Relaxed point defects in FeAg2Na4Cl8 (I4/mmm)

Each is one defect in a periodic cell, named by the atoms that it adds and removes. Nearby atoms may have rearranged, and its site needn't be the most stable one. Unless it was free, the lattice is the bulk crystal's, which may come from another functional.

One Ag vacancy (Ag7Cl32Fe4Na16), relaxed in r2SCAN+rVV10:
59
Lattice="0 0 -10.9765 7.7863 -7.7863 0 0 -15.5727 -10.9765" pbc="T T T"
Na 5.87 -21.389 -19.231
Na 1.937 -17.502 -19.204
Cl 0 -11.679 -19.066
Cl 5.59 -17.68 -16.465
Ag 3.893 -15.572 -16.465
Cl 2.196 -13.465 -16.465
Ag 0 -11.679 -16.465
Cl 3.917 -11.679 -14.01
Cl 0 -11.679 -13.864
Na 5.87 -21.389 -13.699
Na 1.937 -17.502 -13.725
Na 5.869 -17.542 -13.698
Cl 3.893 -15.573 -13.718
Na 1.918 -13.602 -13.696
Na 5.849 -13.643 -13.724
Na 1.918 -9.757 -13.696
Cl 3.894 -7.786 -13.718
Na 1.937 -5.857 -13.725
Cl 0 -7.777 -13.481
Cl 6.026 -17.266 -10.977
Ag 3.892 -15.568 -10.977
Fe 0 -15.528 -10.977
Cl 1.762 -13.875 -10.977
Cl 6.054 -13.792 -10.977
Ag 7.784 -11.679 -10.977
Cl 6.053 -9.568 -10.977
Cl 1.761 -9.484 -10.977
Fe -0.001 -7.83 -10.977
Ag 3.892 -7.792 -10.977
Cl 6.028 -6.094 -10.977
Cl 1.729 -6.009 -10.977
Cl 1.728 -1.776 -10.977
Cl 0 -7.777 -8.472
Cl 0 -0.01 -8.472
Na 5.869 -17.542 -8.255
Na 1.918 -13.602 -8.257
Na 1.918 -9.757 -8.257
Cl 3.893 -15.573 -8.235
Na 5.849 -13.643 -8.229
Na 5.849 -9.716 -8.229
Cl 3.894 -7.786 -8.235
Na 1.937 -5.857 -8.228
Cl 0.001 -3.893 -8.229
Cl 3.917 -11.679 -7.943
Cl 3.87 -3.893 -7.944
Cl 5.686 -13.441 -5.488
Fe 3.914 -11.679 -5.488
Cl 2.196 -9.894 -5.488
Cl 5.686 -9.918 -5.488
Ag 3.893 -7.786 -5.488
Cl 2.101 -5.655 -5.488
Cl 5.59 -5.679 -5.488
Ag 0 -3.893 -5.488
Fe 3.872 -3.893 -5.488
Cl 2.101 -2.131 -5.488
Cl 3.87 -3.893 -3.033
Na 5.849 -9.716 -2.747
Cl 0.001 -3.893 -2.747
Cl 0 -0.01 -2.504
